Relaxed crystal structures

La4RuSi5O18 (P1), relaxed in r2SCAN:
{"group": "P1", "cell": {"a": 6.914, "b": 6.655, "c": 10.188, "alpha": 90.75, "beta": 88.29, "gamma": 122.18}, "sites": [["La", "1a", 0.3333, 0.6667, 0.0272], ["La", "1a", 0.6815, 0.3515, 0.9436], ["La", "1a", 0.6804, 0.342, 0.5346], ["La", "1a", 0.3422, 0.6584, 0.4471], ["Ru", "1a", 0.3436, 0.1444, 0.2543], ["Si", "1a", 0.7375, 0.9477, 0.7353], ["Si", "1a", 0.2499, 0.2923, 0.7379], ["Si", "1a", 0.7919, 0.7219, 0.2237], ["Si", "1a", 0.9371, 0.2404, 0.2417], ["Si", "1a", 0.0707, 0.7758, 0.7366], ["O", "1a", 0.061, 0.8143, 0.2235], ["O", "1a", 0.9819, 0.2065, 0.7394], ["O", "1a", 0.2728, 0.0565, 0.7296], ["O", "1a", 0.7632, 0.952, 0.2611], ["O", "1a", 0.2136, 0.329, 0.2365], ["O", "1a", 0.8161, 0.7505, 0.7372], ["O", "1a", 0.0693, 0.637, 0.6063], ["O", "1a", 0.9386, 0.3683, 0.377], ["O", "1a", 0.4482, 0.0715, 0.1056], ["O", "1a", 0.5977, 0.9484, 0.8645], ["O", "1a", 0.3827, 0.4321, 0.6046], ["O", "1a", 0.6253, 0.5167, 0.3336], ["O", "1a", 0.9264, 0.3507, 0.1049], ["O", "1a", 0.0705, 0.6529, 0.8714], ["O", "1a", 0.6227, 0.9503, 0.6], ["O", "1a", 0.3897, 0.0348, 0.4062], ["O", "1a", 0.6682, 0.6282, 0.084], ["O", "1a", 0.3699, 0.4172, 0.8727]]}

La4RuSi5O18 (Pm), relaxed in r2SCAN:
{"group": "Pm", "cell": {"a": 6.662, "b": 10.19, "c": 6.716, "beta": 118}, "sites": [["La", "2c", 0, 0.2129, 0], ["La", "2c", 0.3427, 0.2945, 0.6565], ["Ru", "1a", 0.9935, 0, 0.5286], ["Si", "1a", 0.451, 0, 0.3845], ["Si", "1a", 0.6025, 0, 0.0175], ["Si", "1b", 0.3961, 0.5, 0.1094], ["Si", "1b", 0.7278, 0.5, 0.6146], ["Si", "1b", 0.9053, 0.5, 0.2809], ["O", "1a", 0.4297, 0, 0.1269], ["O", "1a", 0.7185, 0, 0.5722], ["O", "1a", 0.8753, 0, 0.2127], ["O", "1b", 0.4745, 0.5, 0.3837], ["O", "1b", 0.6376, 0.5, 0.0951], ["O", "1b", 0.926, 0.5, 0.5366], ["O", "2c", 0.0326, 0.3668, 0.276], ["O", "2c", 0.0811, 0.1507, 0.6934], ["O", "2c", 0.2684, 0.3674, 0.9817], ["O", "2c", 0.3106, 0.1302, 0.3876], ["O", "2c", 0.5948, 0.1356, 0.8922], ["O", "2c", 0.7282, 0.3677, 0.7453]]}

La4RuSi5O18 (P1), relaxed in PBE0:
{"group": "P1", "cell": {"a": 6.95, "b": 6.655, "c": 10.219, "alpha": 90.71, "beta": 88.44, "gamma": 122.39}, "sites": [["La", "1a", 0.3333, 0.6667, 0.0272], ["La", "1a", 0.6809, 0.3539, 0.9523], ["La", "1a", 0.6787, 0.3428, 0.5345], ["La", "1a", 0.3386, 0.6574, 0.4554], ["Ru", "1a", 0.3377, 0.1401, 0.2577], ["Si", "1a", 0.7395, 0.952, 0.7397], ["Si", "1a", 0.2515, 0.2906, 0.7419], ["Si", "1a", 0.7866, 0.725, 0.2293], ["Si", "1a", 0.9386, 0.2438, 0.2461], ["Si", "1a", 0.065, 0.7735, 0.7409], ["O", "1a", 0.054, 0.8188, 0.2274], ["O", "1a", 0.9859, 0.2075, 0.743], ["O", "1a", 0.2696, 0.0531, 0.7341], ["O", "1a", 0.7602, 0.9558, 0.2657], ["O", "1a", 0.2112, 0.3257, 0.2427], ["O", "1a", 0.8143, 0.7523, 0.7415], ["O", "1a", 0.0629, 0.6347, 0.611], ["O", "1a", 0.9409, 0.374, 0.38], ["O", "1a", 0.443, 0.069, 0.1108], ["O", "1a", 0.6015, 0.9538, 0.8686], ["O", "1a", 0.3837, 0.4306, 0.6093], ["O", "1a", 0.6234, 0.52, 0.3392], ["O", "1a", 0.9296, 0.3542, 0.1094], ["O", "1a", 0.0651, 0.6502, 0.875], ["O", "1a", 0.6231, 0.9544, 0.6054], ["O", "1a", 0.3875, 0.0325, 0.4076], ["O", "1a", 0.6614, 0.6279, 0.0906], ["O", "1a", 0.3718, 0.4165, 0.8762]]}

La4PtSi5O18 (P1), relaxed in r2SCAN:
{"group": "P1", "cell": {"a": 6.87, "b": 6.694, "c": 10.297, "alpha": 90.97, "beta": 86.61, "gamma": 123.4}, "sites": [["La", "1a", 0.3333, 0.6667, 0.0272], ["La", "1a", 0.6699, 0.3501, 0.9489], ["La", "1a", 0.7086, 0.3338, 0.5349], ["La", "1a", 0.3745, 0.668, 0.4532], ["Pt", "1a", 0.3314, 0.1405, 0.2697], ["Si", "1a", 0.758, 0.9571, 0.7414], ["Si", "1a", 0.2781, 0.3038, 0.7358], ["Si", "1a", 0.7892, 0.7196, 0.2226], ["Si", "1a", 0.9453, 0.2352, 0.2343], ["Si", "1a", 0.0882, 0.7825, 0.7404], ["O", "1a", 0.0518, 0.8048, 0.2603], ["O", "1a", 1.0087, 0.2181, 0.727], ["O", "1a", 0.2997, 0.0678, 0.7375], ["O", "1a", 0.7527, 0.9415, 0.2646], ["O", "1a", 0.1953, 0.2871, 0.1704], ["O", "1a", 0.8358, 0.7632, 0.7464], ["O", "1a", 0.0886, 0.6522, 0.6073], ["O", "1a", 0.989, 0.3586, 0.3763], ["O", "1a", 0.3955, 0.0615, 0.0965], ["O", "1a", 0.6227, 0.9662, 0.872], ["O", "1a", 0.4264, 0.4395, 0.6026], ["O", "1a", 0.6003, 0.4901, 0.3231], ["O", "1a", 0.8944, 0.3621, 0.1225], ["O", "1a", 0.0796, 0.6463, 0.8695], ["O", "1a", 0.6342, 0.9494, 0.6106], ["O", "1a", 0.4328, 0.0378, 0.4064], ["O", "1a", 0.6964, 0.6553, 0.0793], ["O", "1a", 0.3848, 0.4363, 0.8683]]}

La3WSi6O18 (P3), relaxed in r2SCAN:
{"group": "P3", "cell": {"a": 6.696, "c": 9.958}, "sites": [["La", "1a", 0, 0, 0], ["La", "1a", 0, 0, 0.4587], ["La", "1b", "1/3", "2/3", 0.5081], ["W", "1b", "1/3", "2/3", 0.9676], ["Si", "3d", 0.4048, 0.0817, 0.7395], ["Si", "3d", 0.4368, 0.3833, 0.2203], ["O", "3d", 0.0411, 0.3059, 0.6035], ["O", "3d", 0.0572, 0.3369, 0.8754], ["O", "3d", 0.0748, 0.6994, 0.3551], ["O", "3d", 0.0806, 0.6847, 0.0833], ["O", "3d", 0.4192, 0.1288, 0.2183], ["O", "3d", 0.4448, 0.3422, 0.7374]]}

La4RhSi5O18 (P1), relaxed in r2SCAN:
{"group": "P1", "cell": {"a": 6.93, "b": 6.692, "c": 10.207, "alpha": 91.03, "beta": 87.38, "gamma": 123.1}, "sites": [["La", "1a", 0.3333, 0.6667, 0.0272], ["La", "1a", 0.6756, 0.354, 0.9448], ["La", "1a", 0.6943, 0.3372, 0.5333], ["La", "1a", 0.3592, 0.6628, 0.4483], ["Rh", "1a", 0.3355, 0.1428, 0.2627], ["Si", "1a", 0.748, 0.9519, 0.7385], ["Si", "1a", 0.2637, 0.2978, 0.7359], ["Si", "1a", 0.7898, 0.7223, 0.2234], ["Si", "1a", 0.9405, 0.2411, 0.2364], ["Si", "1a", 0.0791, 0.7796, 0.738], ["O", "1a", 0.0559, 0.8125, 0.2467], ["O", "1a", 0.9959, 0.2119, 0.7325], ["O", "1a", 0.2865, 0.0629, 0.7341], ["O", "1a", 0.7589, 0.9494, 0.2606], ["O", "1a", 0.2073, 0.318, 0.1972], ["O", "1a", 0.826, 0.7566, 0.7419], ["O", "1a", 0.079, 0.6462, 0.6054], ["O", "1a", 0.9649, 0.3644, 0.3777], ["O", "1a", 0.4214, 0.0695, 0.1035], ["O", "1a", 0.6119, 0.9581, 0.8691], ["O", "1a", 0.4031, 0.4329, 0.6016], ["O", "1a", 0.6118, 0.5033, 0.3281], ["O", "1a", 0.9043, 0.3603, 0.1128], ["O", "1a", 0.0748, 0.6503, 0.8702], ["O", "1a", 0.6278, 0.9482, 0.6055], ["O", "1a", 0.4271, 0.0355, 0.3996], ["O", "1a", 0.6847, 0.6446, 0.0803], ["O", "1a", 0.3765, 0.4279, 0.8703]]}

La4AuSi5O18 (P1), relaxed in r2SCAN:
{"group": "P1", "cell": {"a": 7.023, "b": 6.815, "c": 10.334, "alpha": 88.93, "beta": 87.98, "gamma": 125.23}, "sites": [["La", "1a", 0.3333, 0.6667, 0.0272], ["La", "1a", 0.6689, 0.3673, 0.9654], ["La", "1a", 0.6962, 0.3443, 0.5444], ["La", "1a", 0.364, 0.6862, 0.4683], ["Au", "1a", 0.3166, 0.1749, 0.295], ["Si", "1a", 0.7648, 0.9798, 0.7517], ["Si", "1a", 0.2852, 0.3177, 0.7424], ["Si", "1a", 0.7785, 0.7442, 0.2366], ["Si", "1a", 0.9338, 0.2568, 0.2506], ["Si", "1a", 0.0786, 0.7963, 0.7475], ["O", "1a", 0.0388, 0.8362, 0.279], ["O", "1a", 1.0219, 0.2379, 0.7252], ["O", "1a", 0.2998, 0.0821, 0.7454], ["O", "1a", 0.7428, 0.9592, 0.2726], ["O", "1a", 0.1856, 0.3144, 0.1922], ["O", "1a", 0.8363, 0.786, 0.7628], ["O", "1a", 0.0734, 0.6768, 0.6132], ["O", "1a", 0.9787, 0.3757, 0.3903], ["O", "1a", 0.3909, 0.03, 0.0963], ["O", "1a", 0.6409, 0.9945, 0.8819], ["O", "1a", 0.4401, 0.464, 0.612], ["O", "1a", 0.5901, 0.5163, 0.3425], ["O", "1a", 0.8955, 0.3887, 0.135], ["O", "1a", 0.0698, 0.6467, 0.8727], ["O", "1a", 0.6273, 0.9633, 0.6249], ["O", "1a", 0.4503, 0.0556, 0.4057], ["O", "1a", 0.6882, 0.6647, 0.0945], ["O", "1a", 0.3839, 0.4394, 0.8773]]}

La4OsSi5O18 (P1), relaxed in r2SCAN:
{"group": "P1", "cell": {"a": 7.015, "b": 6.798, "c": 10.202, "alpha": 88.86, "beta": 87.63, "gamma": 121.75}, "sites": [["La", "1a", 0.3333, 0.6667, 0.0272], ["La", "1a", 0.6822, 0.3637, 0.9902], ["La", "1a", 0.7212, 0.3935, 0.5484], ["La", "1a", 0.3887, 0.7014, 0.4774], ["Os", "1a", 0.3252, 0.1016, 0.2653], ["Si", "1a", 0.7646, 0.9881, 0.7517], ["Si", "1a", 0.2697, 0.2999, 0.7574], ["Si", "1a", 0.7856, 0.7709, 0.2445], ["Si", "1a", 0.965, 0.2722, 0.2686], ["Si", "1a", 0.0703, 0.7923, 0.7532], ["O", "1a", 0.044, 0.8671, 0.1936], ["O", "1a", 1.0107, 0.2322, 0.7539], ["O", "1a", 0.2759, 0.0619, 0.7507], ["O", "1a", 0.7671, 0.9971, 0.2876], ["O", "1a", 0.2165, 0.3055, 0.2592], ["O", "1a", 0.8299, 0.7852, 0.7507], ["O", "1a", 0.0886, 0.6746, 0.6213], ["O", "1a", 0.9885, 0.421, 0.3946], ["O", "1a", 0.4428, 0.0231, 0.123], ["O", "1a", 0.62, 0.9821, 0.8803], ["O", "1a", 0.4122, 0.4526, 0.6262], ["O", "1a", 0.6787, 0.6122, 0.3803], ["O", "1a", 0.9504, 0.3852, 0.132], ["O", "1a", 0.0523, 0.647, 0.8847], ["O", "1a", 0.6525, 0.9954, 0.6172], ["O", "1a", 0.4447, 0.0906, 0.4116], ["O", "1a", 0.6416, 0.6459, 0.1195], ["O", "1a", 0.3858, 0.4151, 0.8909]]}

La3IrSi6O18 (P3), relaxed in r2SCAN:
{"group": "P3", "cell": {"a": 6.677, "c": 9.986}, "sites": [["La", "1a", 0, 0, 0], ["La", "1a", 0, 0, 0.48], ["La", "1b", "1/3", "2/3", 0.5044], ["Ir", "1b", "1/3", "2/3", 0.9862], ["Si", "3d", 0.4155, 0.0705, 0.7538], ["Si", "3d", 0.4315, 0.3744, 0.227], ["O", "3d", 0.0509, 0.3253, 0.6175], ["O", "3d", 0.0689, 0.361, 0.8893], ["O", "3d", 0.0692, 0.708, 0.3621], ["O", "3d", 0.0759, 0.6895, 0.0899], ["O", "3d", 0.422, 0.124, 0.2261], ["O", "3d", 0.4344, 0.3234, 0.7533]]}

La4TcSi5O18 (P1), relaxed in r2SCAN:
{"group": "P1", "cell": {"a": 6.903, "b": 6.641, "c": 10.217, "alpha": 89.3, "beta": 91.6, "gamma": 122.12}, "sites": [["La", "1a", 0.3333, 0.6667, 0.0272], ["La", "1a", 0.6742, 0.3525, 0.9383], ["La", "1a", 0.6721, 0.3598, 0.5324], ["La", "1a", 0.3235, 0.6737, 0.4467], ["Tc", "1a", 0.3359, 0.1506, 0.2206], ["Si", "1a", 0.7285, 0.9556, 0.7391], ["Si", "1a", 0.2413, 0.3022, 0.7366], ["Si", "1a", 0.7812, 0.7289, 0.2482], ["Si", "1a", 0.9299, 0.2523, 0.233], ["Si", "1a", 0.0637, 0.7853, 0.7374], ["O", "1a", 0.0496, 0.8185, 0.2464], ["O", "1a", 0.9728, 0.2153, 0.7359], ["O", "1a", 0.2654, 0.0665, 0.7437], ["O", "1a", 0.7554, 0.9624, 0.2143], ["O", "1a", 0.2062, 0.3443, 0.2406], ["O", "1a", 0.8081, 0.7585, 0.7377], ["O", "1a", 0.0624, 0.6613, 0.6031], ["O", "1a", 0.911, 0.3587, 0.3691], ["O", "1a", 0.3771, 0.048, 0.0658], ["O", "1a", 0.6132, 0.9585, 0.874], ["O", "1a", 0.3611, 0.4278, 0.6021], ["O", "1a", 0.6563, 0.6307, 0.387], ["O", "1a", 0.929, 0.3761, 0.0965], ["O", "1a", 0.0629, 0.6472, 0.8676], ["O", "1a", 0.5902, 0.9561, 0.6097], ["O", "1a", 0.4274, 0.0791, 0.3747], ["O", "1a", 0.6147, 0.5274, 0.1368], ["O", "1a", 0.3742, 0.4414, 0.8695]]}
